Relaxed structures from a DFT study of interstitial F at the 1/2⟨110⟩ edge dislocation in Ir (Fm-3m)

They can include metastable forms and reference structures, such as a clean host or a free molecule. Learned potentials proposed many of the starting structures, and made any amorphous part.

The defect in the dipole's cell (FIr744), relaxed in PBEsol with the first 504 atoms held:
745
Lattice="42.242 0 0 0.0701 26.5451 2.3458 0 0 9.383" pbc="T T T"
Ir 2.668 1.22 0.73
Ir 16.853 1.278 0.72
Ir 5.489 1.352 0.706
Ir 8.315 1.439 0.677
Ir 11.181 1.449 0.669
Ir 14.026 1.4 0.69
Ir 28.224 7.383 0.734
Ir 30.926 7.353 0.733
Ir 33.63 7.372 0.733
Ir 36.332 7.435 0.734
Ir 25.526 7.457 0.736
Ir 39.026 7.532 0.736
Ir 22.84 7.565 0.741
Ir 41.702 7.654 0.747
Ir 36.507 0.834 0.788
Ir 39.303 0.955 0.769
Ir 42.103 1.085 0.75
Ir 20.177 7.7 0.76
Ir 2.107 7.796 0.775
Ir 17.555 7.863 0.803
Ir 4.707 7.96 0.83
Ir 7.276 8.044 0.896
Ir 9.841 8.022 0.949
Ir 12.414 8.031 0.931
Ir 14.977 8.009 0.867
Ir 6.8 3.602 1.431
Ir 9.733 3.622 1.377
Ir 12.665 3.618 1.392
Ir 37.836 3.08 1.538
Ir 21.181 3.238 1.515
Ir 40.616 3.198 1.523
Ir 1.162 3.329 1.503
Ir 18.383 3.382 1.49
Ir 3.962 3.468 1.474
Ir 15.565 3.534 1.456
Ir 26.924 9.634 1.507
Ir 29.598 9.582 1.502
Ir 32.273 9.576 1.502
Ir 34.949 9.616 1.505
Ir 24.257 9.728 1.515
Ir 37.622 9.698 1.511
Ir 40.283 9.813 1.522
Ir 0.686 9.95 1.541
Ir 21.604 9.854 1.529
Ir 37.472 16.372 1.509
Ir 40.096 16.521 1.542
Ir 35.063 2.984 1.55
Ir 18.97 10.005 1.554
Ir 3.313 10.1 1.57
Ir 5.931 10.223 1.606
Ir 13.737 10.248 1.623
Ir 16.351 10.158 1.589
Ir 8.541 10.271 1.633
Ir 11.137 10.272 1.638
Ir 0.492 16.664 1.564
Ir 3.149 16.787 1.577
Ir 16.514 16.827 1.579
Ir 5.818 16.881 1.584
Ir 8.494 16.936 1.588
Ir 11.169 16.945 1.59
Ir 13.844 16.908 1.586
Ir 8.284 5.759 2.011
Ir 11.192 5.761 1.983
Ir 14.15 5.728 2.069
Ir 17.116 5.632 2.23
Ir 5.264 5.703 2.182
Ir 30.916 5.138 2.314
Ir 25.435 5.249 2.306
Ir 33.652 5.159 2.313
Ir 36.393 5.227 2.308
Ir 39.138 5.327 2.3
Ir 22.684 5.359 2.296
Ir 41.892 5.447 2.288
Ir 19.923 5.49 2.277
Ir 2.424 5.579 2.26
Ir 33.597 11.81 2.27
Ir 36.253 11.873 2.282
Ir 38.904 11.98 2.296
Ir 41.544 12.115 2.315
Ir 20.355 12.164 2.323
Ir 1.937 12.261 2.339
Ir 38.68 18.671 2.3
Ir 41.312 18.822 2.337
Ir 40.864 25.39 2.347
Ir 1.424 25.523 2.329
Ir 4.221 25.648 2.309
Ir 7.017 25.749 2.291
Ir 15.44 25.696 2.301
Ir 9.823 25.798 2.282
Ir 12.638 25.779 2.285
Ir 17.726 12.317 2.352
Ir 4.569 12.395 2.368
Ir 15.094 12.433 2.383
Ir 7.204 12.476 2.398
Ir 9.835 12.503 2.415
Ir 12.462 12.49 2.409
Ir 1.739 18.95 2.353
Ir 4.428 19.056 2.357
Ir 7.128 19.131 2.358
Ir 15.235 19.091 2.356
Ir 9.832 19.166 2.358
Ir 12.534 19.152 2.358
Ir 38.052 25.254 2.368
Ir 6.901 1.404 3.036
Ir 12.611 1.437 3.022
Ir 9.741 1.451 3.015
Ir 37.904 0.892 3.124
Ir 40.702 1.019 3.105
Ir 1.263 1.153 3.086
Ir 18.266 1.205 3.077
Ir 4.078 1.289 3.065
Ir 15.44 1.345 3.052
Ir 26.874 7.415 3.08
Ir 29.575 7.362 3.079
Ir 32.278 7.357 3.079
Ir 34.981 7.399 3.079
Ir 24.181 7.507 3.083
Ir 37.68 7.48 3.08
Ir 21.505 7.63 3.094
Ir 40.367 7.59 3.086
Ir 0.788 7.722 3.104
Ir 18.86 7.777 3.123
Ir 3.413 7.877 3.145
Ir 37.529 14.145 3.074
Ir 40.161 14.284 3.102
Ir 0.554 14.429 3.126
Ir 3.196 14.561 3.144
Ir 16.465 14.604 3.149
Ir 0.226 21.094 3.146
Ir 2.979 21.211 3.135
Ir 5.723 21.307 3.128
Ir 13.938 21.339 3.125
Ir 16.682 21.254 3.132
Ir 8.463 21.368 3.123
Ir 11.2 21.38 3.123
Ir 16.264 7.949 3.179
Ir 5.994 8.019 3.209
Ir 13.695 8.034 3.247
Ir 5.849 14.661 3.157
Ir 8.505 14.715 3.168
Ir 11.159 14.723 3.171
Ir 13.813 14.687 3.163
Ir 39.701 20.963 3.17
Ir 8.557 8.041 3.273
Ir 11.129 8.018 3.297
Ir 8.262 3.624 3.741
Ir 11.193 3.619 3.722
Ir 19.783 3.308 3.849
Ir 2.56 3.398 3.836
Ir 5.374 3.54 3.803
Ir 16.979 3.456 3.82
Ir 14.134 3.597 3.773
Ir 28.261 9.602 3.85
Ir 30.936 9.573 3.847
Ir 33.611 9.59 3.849
Ir 36.449 3.028 3.89
Ir 39.225 3.137 3.877
Ir 42.009 3.262 3.859
Ir 25.59 9.676 3.856
Ir 36.286 9.652 3.853
Ir 22.928 9.787 3.867
Ir 38.954 9.752 3.861
Ir 20.285 9.927 3.886
Ir 41.608 9.879 3.876
Ir 2.001 10.024 3.9
Ir 17.659 10.085 3.916
Ir 4.623 10.17 3.934
Ir 38.783 16.446 3.872
Ir 41.413 16.594 3.9
Ir 1.818 16.728 3.917
Ir 4.482 16.838 3.927
Ir 7.156 16.914 3.933
Ir 9.832 16.946 3.935
Ir 12.507 16.933 3.934
Ir 15.18 16.873 3.929
Ir 40.962 23.214 3.93
Ir 1.507 23.342 3.911
Ir 4.286 23.459 3.897
Ir 7.058 23.548 3.886
Ir 15.374 23.501 3.892
Ir 9.83 23.593 3.882
Ir 12.601 23.575 3.884
Ir 15.043 10.213 3.953
Ir 7.238 10.257 3.968
Ir 9.84 10.274 3.984
Ir 12.435 10.265 3.979
Ir 9.744 5.763 4.33
Ir 6.777 5.737 4.43
Ir 12.648 5.752 4.35
Ir 15.676 5.691 4.517
Ir 24.061 5.301 4.647
Ir 37.765 5.274 4.65
Ir 21.305 5.423 4.634
Ir 40.514 5.385 4.641
Ir 1.031 5.513 4.623
Ir 3.833 5.646 4.58
Ir 18.526 5.561 4.604
Ir 34.925 11.836 4.621
Ir 37.58 11.921 4.634
Ir 5.619 25.703 4.646
Ir 14.04 25.745 4.637
Ir 8.418 25.781 4.63
Ir 11.232 25.798 4.628
Ir 29.547 5.148 4.66
Ir 32.284 5.142 4.66
Ir 35.022 5.188 4.657
Ir 40.225 12.045 4.651
Ir 0.62 12.187 4.672
Ir 19.04 12.241 4.683
Ir 3.253 12.332 4.699
Ir 5.886 12.443 4.729
Ir 16.41 12.382 4.713
Ir 13.778 12.468 4.744
Ir 39.99 18.75 4.668
Ir 0.401 18.888 4.692
Ir 3.081 19.006 4.701
Ir 16.582 19.046 4.701
Ir 5.777 19.098 4.703
Ir 13.885 19.127 4.703
Ir 8.48 19.154 4.704
Ir 11.183 19.165 4.704
Ir 39.46 25.323 4.703
Ir 42.266 25.457 4.684
Ir 2.823 25.587 4.665
Ir 16.84 25.638 4.656
Ir 8.52 12.495 4.755
Ir 11.148 12.501 4.761
Ir 42.103 1.085 5.442
Ir 2.668 1.22 5.422
Ir 16.853 1.279 5.411
Ir 5.489 1.353 5.398
Ir 8.315 1.439 5.369
Ir 11.181 1.449 5.36
Ir 14.027 1.4 5.381
Ir 28.224 7.383 5.425
Ir 30.926 7.353 5.424
Ir 33.63 7.372 5.425
Ir 36.332 7.435 5.425
Ir 25.526 7.457 5.427
Ir 39.026 7.532 5.428
Ir 22.84 7.565 5.433
Ir 41.702 7.653 5.439
Ir 36.212 14.091 5.404
Ir 38.845 14.211 5.434
Ir 36.507 0.834 5.479
Ir 39.303 0.955 5.46
Ir 20.177 7.7 5.451
Ir 2.107 7.796 5.467
Ir 17.555 7.863 5.494
Ir 4.706 7.96 5.521
Ir 41.478 14.357 5.46
Ir 1.874 14.498 5.481
Ir 17.789 14.546 5.487
Ir 4.521 14.617 5.497
Ir 7.177 14.694 5.509
Ir 9.832 14.725 5.517
Ir 12.485 14.711 5.514
Ir 15.139 14.652 5.502
Ir 41.089 21.03 5.501
Ir 1.604 21.155 5.486
Ir 4.352 21.263 5.477
Ir 7.094 21.343 5.471
Ir 15.309 21.3 5.474
Ir 9.832 21.38 5.468
Ir 12.568 21.366 5.469
Ir 7.276 8.044 5.588
Ir 9.841 8.022 5.641
Ir 12.414 8.031 5.622
Ir 14.977 8.009 5.559
Ir 15.564 3.534 6.148
Ir 6.8 3.602 6.122
Ir 9.733 3.622 6.068
Ir 12.665 3.618 6.084
Ir 35.063 2.984 6.241
Ir 37.836 3.08 6.229
Ir 21.181 3.238 6.207
Ir 40.616 3.198 6.214
Ir 1.162 3.329 6.194
Ir 18.384 3.381 6.181
Ir 3.962 3.468 6.166
Ir 26.924 9.634 6.198
Ir 29.598 9.582 6.194
Ir 32.273 9.576 6.193
Ir 34.949 9.616 6.197
Ir 24.257 9.728 6.206
Ir 37.622 9.698 6.203
Ir 40.283 9.813 6.213
Ir 0.686 9.95 6.232
Ir 21.604 9.854 6.221
Ir 18.97 10.005 6.245
Ir 37.472 16.372 6.201
Ir 40.096 16.521 6.234
Ir 2.897 23.403 6.249
Ir 16.763 23.449 6.244
Ir 5.673 23.508 6.236
Ir 13.988 23.544 6.232
Ir 8.444 23.577 6.229
Ir 11.215 23.592 6.228
Ir 3.313 10.1 6.262
Ir 5.931 10.223 6.298
Ir 13.737 10.248 6.314
Ir 16.351 10.158 6.28
Ir 8.541 10.271 6.324
Ir 11.137 10.272 6.33
Ir 0.492 16.664 6.256
Ir 3.149 16.787 6.269
Ir 16.514 16.827 6.271
Ir 5.818 16.881 6.276
Ir 8.494 16.936 6.28
Ir 11.169 16.945 6.281
Ir 13.844 16.908 6.277
Ir 39.565 23.145 6.288
Ir 0.115 23.28 6.266
Ir 8.284 5.759 6.702
Ir 11.192 5.761 6.675
Ir 14.15 5.728 6.76
Ir 17.116 5.632 6.922
Ir 5.264 5.703 6.873
Ir 30.916 5.138 7.006
Ir 25.435 5.249 6.998
Ir 33.652 5.159 7.005
Ir 36.393 5.227 7
Ir 39.138 5.327 6.992
Ir 22.684 5.359 6.987
Ir 41.892 5.447 6.98
Ir 19.923 5.49 6.968
Ir 2.424 5.579 6.952
Ir 33.597 11.81 6.962
Ir 36.253 11.873 6.973
Ir 38.904 11.98 6.988
Ir 41.544 12.115 7.006
Ir 20.355 12.164 7.015
Ir 1.936 12.261 7.031
Ir 17.726 12.317 7.043
Ir 38.68 18.671 6.992
Ir 41.312 18.822 7.029
Ir 1.739 18.95 7.044
Ir 4.428 19.056 7.048
Ir 7.128 19.131 7.049
Ir 15.235 19.091 7.048
Ir 9.832 19.166 7.05
Ir 12.534 19.152 7.049
Ir 40.864 25.39 7.039
Ir 1.424 25.523 7.02
Ir 4.221 25.648 7.001
Ir 7.017 25.749 6.983
Ir 15.441 25.696 6.992
Ir 9.823 25.798 6.973
Ir 12.638 25.779 6.977
Ir 4.569 12.395 7.059
Ir 15.094 12.433 7.075
Ir 7.204 12.476 7.089
Ir 9.835 12.503 7.106
Ir 12.462 12.49 7.101
Ir 38.052 25.254 7.06
Ir 15.44 1.345 7.743
Ir 6.901 1.405 7.728
Ir 12.611 1.437 7.714
Ir 9.741 1.451 7.706
Ir 37.904 0.892 7.816
Ir 40.702 1.019 7.797
Ir 1.264 1.153 7.778
Ir 18.266 1.205 7.769
Ir 4.078 1.289 7.756
Ir 26.874 7.415 7.772
Ir 29.575 7.362 7.77
Ir 32.278 7.357 7.77
Ir 34.981 7.399 7.771
Ir 24.181 7.507 7.775
Ir 37.68 7.48 7.772
Ir 21.505 7.63 7.786
Ir 40.367 7.59 7.777
Ir 0.788 7.722 7.796
Ir 18.86 7.777 7.815
Ir 3.413 7.877 7.837
Ir 37.529 14.145 7.766
Ir 40.161 14.284 7.794
Ir 0.554 14.429 7.817
Ir 3.196 14.561 7.835
Ir 16.465 14.604 7.841
Ir 5.849 14.661 7.849
Ir 0.226 21.094 7.838
Ir 2.979 21.211 7.827
Ir 5.723 21.307 7.819
Ir 13.938 21.339 7.817
Ir 16.682 21.254 7.824
Ir 8.463 21.368 7.815
Ir 11.2 21.38 7.814
Ir 16.264 7.949 7.87
Ir 5.994 8.019 7.9
Ir 13.695 8.034 7.938
Ir 8.505 14.715 7.86
Ir 11.159 14.723 7.863
Ir 13.813 14.687 7.855
Ir 39.701 20.963 7.862
Ir 8.558 8.041 7.964
Ir 11.129 8.018 7.988
Ir 8.262 3.625 8.433
Ir 11.194 3.619 8.413
Ir 19.783 3.308 8.541
Ir 2.56 3.398 8.527
Ir 5.374 3.54 8.494
Ir 16.979 3.456 8.511
Ir 14.134 3.597 8.465
Ir 28.261 9.602 8.542
Ir 30.935 9.573 8.539
Ir 33.611 9.59 8.54
Ir 25.59 9.676 8.547
Ir 36.286 9.652 8.545
Ir 36.449 3.028 8.582
Ir 39.225 3.137 8.568
Ir 42.009 3.262 8.551
Ir 22.928 9.787 8.558
Ir 38.954 9.752 8.553
Ir 20.285 9.927 8.577
Ir 41.608 9.879 8.567
Ir 2.001 10.024 8.591
Ir 17.659 10.085 8.608
Ir 4.623 10.17 8.625
Ir 15.043 10.213 8.644
Ir 38.783 16.446 8.564
Ir 41.413 16.594 8.592
Ir 1.818 16.728 8.609
Ir 4.482 16.838 8.619
Ir 7.156 16.914 8.624
Ir 9.832 16.946 8.627
Ir 12.507 16.933 8.625
Ir 15.18 16.873 8.62
Ir 40.962 23.214 8.622
Ir 1.507 23.342 8.603
Ir 4.286 23.459 8.588
Ir 7.058 23.548 8.577
Ir 15.374 23.501 8.583
Ir 9.83 23.593 8.574
Ir 12.601 23.575 8.575
Ir 7.238 10.257 8.659
Ir 9.84 10.274 8.675
Ir 12.435 10.265 8.671
Ir 9.744 5.764 9.022
Ir 12.648 5.752 9.041
Ir 6.776 5.737 9.122
Ir 15.676 5.691 9.209
Ir 35.022 5.188 9.348
Ir 24.061 5.301 9.339
Ir 37.765 5.274 9.342
Ir 21.305 5.423 9.326
Ir 40.515 5.385 9.332
Ir 1.031 5.513 9.315
Ir 3.833 5.646 9.271
Ir 18.526 5.561 9.295
Ir 34.925 11.836 9.313
Ir 37.58 11.921 9.326
Ir 40.225 12.045 9.342
Ir 16.84 25.638 9.348
Ir 5.619 25.703 9.337
Ir 14.04 25.745 9.329
Ir 8.418 25.781 9.322
Ir 11.232 25.798 9.319
Ir 29.547 5.148 9.351
Ir 32.284 5.142 9.352
Ir 0.62 12.187 9.363
Ir 19.04 12.241 9.374
Ir 3.253 12.332 9.39
Ir 5.886 12.443 9.421
Ir 16.41 12.382 9.404
Ir 8.52 12.495 9.446
Ir 13.777 12.468 9.436
Ir 39.99 18.75 9.36
Ir 0.401 18.888 9.384
Ir 3.081 19.006 9.393
Ir 16.582 19.046 9.392
Ir 5.777 19.098 9.395
Ir 13.885 19.127 9.395
Ir 8.48 19.154 9.395
Ir 11.183 19.165 9.395
Ir 39.46 25.323 9.395
Ir 42.266 25.457 9.375
Ir 2.823 25.587 9.356
Ir 11.148 12.501 9.452
Ir 36.212 14.091 10.096
Ir 38.845 14.211 10.126
Ir 41.478 14.357 10.152
Ir 1.874 14.498 10.172
Ir 17.789 14.546 10.179
Ir 4.521 14.617 10.188
Ir 7.177 14.694 10.201
Ir 9.832 14.725 10.209
Ir 12.485 14.711 10.206
Ir 15.139 14.652 10.194
Ir 41.089 21.03 10.192
Ir 1.604 21.155 10.178
Ir 4.352 21.263 10.168
Ir 7.094 21.343 10.162
Ir 15.309 21.3 10.166
Ir 9.832 21.38 10.16
Ir 12.568 21.366 10.161
Ir 2.897 23.403 10.941
Ir 16.763 23.449 10.936
Ir 5.673 23.508 10.928
Ir 13.988 23.544 10.924
Ir 8.444 23.577 10.92
Ir 11.215 23.592 10.92
Ir 39.565 23.145 10.979
Ir 0.115 23.28 10.957
Ir 19.672 1.138 0.74
Ir 28.097 0.731 0.79
Ir 30.925 0.741 0.815
Ir 25.3 0.843 0.767
Ir 33.727 0.77 0.806
Ir 22.486 0.993 0.753
Ir 26.752 2.988 1.542
Ir 23.976 3.104 1.527
Ir 29.65 16.24 1.468
Ir 32.248 16.233 1.469
Ir 27.048 16.294 1.489
Ir 34.856 16.267 1.483
Ir 24.425 16.4 1.513
Ir 21.803 16.563 1.546
Ir 29.522 2.93 1.551
Ir 32.305 2.95 1.56
Ir 19.167 16.706 1.565
Ir 30.961 18.472 2.175
Ir 33.526 18.453 2.206
Ir 28.177 5.167 2.311
Ir 28.286 11.818 2.276
Ir 30.942 11.789 2.27
Ir 25.634 11.897 2.287
Ir 22.988 12.015 2.301
Ir 25.824 18.542 2.256
Ir 28.397 18.462 2.256
Ir 36.091 18.519 2.253
Ir 23.223 18.716 2.31
Ir 20.581 18.86 2.333
Ir 17.917 18.99 2.349
Ir 23.857 25.287 2.344
Ir 21.042 25.443 2.331
Ir 18.236 25.578 2.317
Ir 26.663 25.099 2.354
Ir 29.643 25.099 2.442
Ir 32.453 25.109 2.425
Ir 35.26 25.152 2.401
Ir 29.634 14.013 3.035
Ir 32.262 14.01 3.033
Ir 34.894 14.05 3.049
Ir 29.491 0.709 3.143
Ir 26.701 0.778 3.129
Ir 35.123 0.799 3.144
Ir 23.897 0.911 3.104
Ir 21.08 1.065 3.093
Ir 26.999 14.069 3.056
Ir 24.366 14.18 3.081
Ir 21.736 14.326 3.107
Ir 19.105 14.476 3.129
Ir 24.802 20.835 3.097
Ir 22.091 21.004 3.106
Ir 19.399 21.14 3.124
Ir 32.328 0.747 3.159
Ir 36.894 20.838 3.233
Ir 34.007 20.768 3.372
Ir 31.077 20.741 3.479
Ir 28.351 16.235 3.828
Ir 30.948 16.23 3.814
Ir 33.551 16.241 3.82
Ir 25.734 16.335 3.845
Ir 36.164 16.312 3.842
Ir 28.311 20.686 3.835
Ir 30.904 2.924 3.897
Ir 25.366 3.04 3.88
Ir 28.138 2.955 3.89
Ir 33.683 2.96 3.901
Ir 22.584 3.166 3.865
Ir 23.118 16.487 3.878
Ir 20.49 16.638 3.901
Ir 17.842 16.769 3.918
Ir 26.608 22.895 3.932
Ir 23.737 23.121 3.926
Ir 20.92 23.268 3.908
Ir 18.145 23.394 3.899
Ir 32.508 22.906 4.046
Ir 35.38 22.961 4
Ir 38.178 23.078 3.958
Ir 29.666 22.928 4.077
Ir 29.681 18.488 4.549
Ir 32.247 18.458 4.53
Ir 26.959 11.849 4.628
Ir 29.614 11.799 4.617
Ir 32.269 11.793 4.616
Ir 24.309 11.952 4.639
Ir 27.105 18.46 4.59
Ir 34.808 18.473 4.575
Ir 24.544 18.647 4.628
Ir 37.382 18.589 4.625
Ir 26.808 5.198 4.654
Ir 21.671 12.087 4.658
Ir 21.912 18.793 4.668
Ir 19.254 18.929 4.688
Ir 28.11 25.05 4.73
Ir 25.293 25.196 4.702
Ir 36.663 25.2 4.729
Ir 22.444 25.366 4.681
Ir 19.637 25.512 4.669
Ir 31.044 25.096 4.795
Ir 33.855 25.114 4.758
Ir 22.486 0.992 5.445
Ir 19.673 1.137 5.431
Ir 28.317 14.033 5.39
Ir 30.948 14.005 5.378
Ir 33.577 14.023 5.385
Ir 25.683 14.114 5.416
Ir 23.054 14.257 5.441
Ir 23.472 20.934 5.438
Ir 28.096 0.735 5.484
Ir 30.9 0.711 5.492
Ir 25.299 0.835 5.457
Ir 33.731 0.769 5.501
Ir 20.423 14.402 5.463
Ir 26.184 20.75 5.458
Ir 38.311 20.895 5.537
Ir 20.757 21.077 5.462
Ir 18.032 21.2 5.472
Ir 35.42 20.799 5.652
Ir 32.546 20.748 5.787
Ir 29.771 20.749 5.891
Ir 29.52 2.93 6.24
Ir 32.288 2.931 6.242
Ir 26.753 2.987 6.232
Ir 23.977 3.101 6.218
Ir 29.652 16.233 6.163
Ir 32.248 16.231 6.161
Ir 27.046 16.283 6.183
Ir 34.856 16.266 6.175
Ir 24.431 16.409 6.207
Ir 21.805 16.563 6.236
Ir 19.529 23.332 6.246
Ir 19.168 16.707 6.256
Ir 27.976 22.772 6.34
Ir 25.14 23.026 6.289
Ir 36.777 23.009 6.321
Ir 22.312 23.194 6.254
Ir 31.138 22.922 6.43
Ir 33.941 22.929 6.37
Ir 28.389 18.474 6.903
Ir 30.964 18.47 6.877
Ir 33.526 18.454 6.895
Ir 36.091 18.518 6.944
Ir 28.177 5.164 7.003
Ir 28.286 11.817 6.968
Ir 30.942 11.789 6.961
Ir 25.634 11.895 6.979
Ir 22.989 12.016 6.993
Ir 25.831 18.549 6.953
Ir 23.223 18.718 6.993
Ir 20.583 18.862 7.022
Ir 17.919 18.991 7.04
Ir 23.85 25.284 7.033
Ir 21.042 25.441 7.02
Ir 18.237 25.578 7.009
Ir 29.549 25.035 7.082
Ir 26.713 25.101 7.061
Ir 32.457 25.105 7.122
Ir 35.257 25.149 7.09
Ir 29.634 14.009 7.728
Ir 32.261 14.01 7.726
Ir 34.894 14.05 7.741
Ir 26.998 14.068 7.748
Ir 29.505 0.725 7.839
Ir 32.323 0.742 7.844
Ir 26.694 0.78 7.815
Ir 35.125 0.801 7.837
Ir 23.896 0.913 7.795
Ir 21.08 1.066 7.784
Ir 24.366 14.181 7.775
Ir 21.734 14.319 7.796
Ir 19.104 14.475 7.82
Ir 24.791 20.837 7.757
Ir 22.101 21.005 7.8
Ir 19.4 21.14 7.816
Ir 36.887 20.838 7.929
Ir 33.979 20.768 8.073
Ir 28.22 20.73 8.199
Ir 31.112 20.763 8.167
Ir 28.35 16.241 8.514
Ir 30.948 16.235 8.505
Ir 33.55 16.241 8.512
Ir 25.734 16.331 8.539
Ir 36.163 16.312 8.534
Ir 28.137 2.95 8.586
Ir 30.909 2.927 8.592
Ir 25.365 3.041 8.571
Ir 33.681 2.96 8.589
Ir 22.584 3.168 8.557
Ir 23.112 16.479 8.565
Ir 20.487 16.635 8.592
Ir 17.841 16.769 8.61
Ir 23.711 23.12 8.606
Ir 38.176 23.077 8.648
Ir 20.917 23.267 8.595
Ir 18.145 23.395 8.591
Ir 26.656 22.894 8.692
Ir 29.576 22.896 8.734
Ir 35.371 22.96 8.689
Ir 32.531 22.922 8.757
Ir 29.661 18.489 9.215
Ir 32.244 18.466 9.226
Ir 26.808 5.197 9.346
Ir 29.614 11.799 9.309
Ir 32.269 11.792 9.307
Ir 26.959 11.85 9.319
Ir 24.309 11.953 9.33
Ir 21.671 12.086 9.349
Ir 27.121 18.48 9.279
Ir 34.807 18.474 9.265
Ir 24.523 18.621 9.311
Ir 37.38 18.59 9.316
Ir 21.901 18.788 9.357
Ir 19.252 18.928 9.379
Ir 28.139 25.087 9.42
Ir 31.018 25.081 9.447
Ir 25.283 25.179 9.38
Ir 36.662 25.199 9.42
Ir 22.442 25.368 9.374
Ir 19.638 25.512 9.36
Ir 33.861 25.122 9.454
Ir 25.97 20.678 10.011
Ir 28.317 14.037 10.08
Ir 30.946 14.01 10.07
Ir 33.577 14.023 10.077
Ir 25.685 14.116 10.108
Ir 23.051 14.255 10.132
Ir 20.422 14.401 10.154
Ir 23.415 20.928 10.15
Ir 38.317 20.894 10.227
Ir 20.732 21.074 10.154
Ir 18.022 21.2 10.165
Ir 35.429 20.801 10.339
Ir 29.868 20.737 10.491
Ir 32.556 20.76 10.499
Ir 19.532 23.334 10.939
Ir 25.096 23.017 10.958
Ir 36.782 23.011 11.011
Ir 22.3 23.197 10.951
Ir 31.089 22.939 11.099
Ir 33.958 22.934 11.069
Ir 28.293 23.062 11.103
F 27.555 21.018 11.161
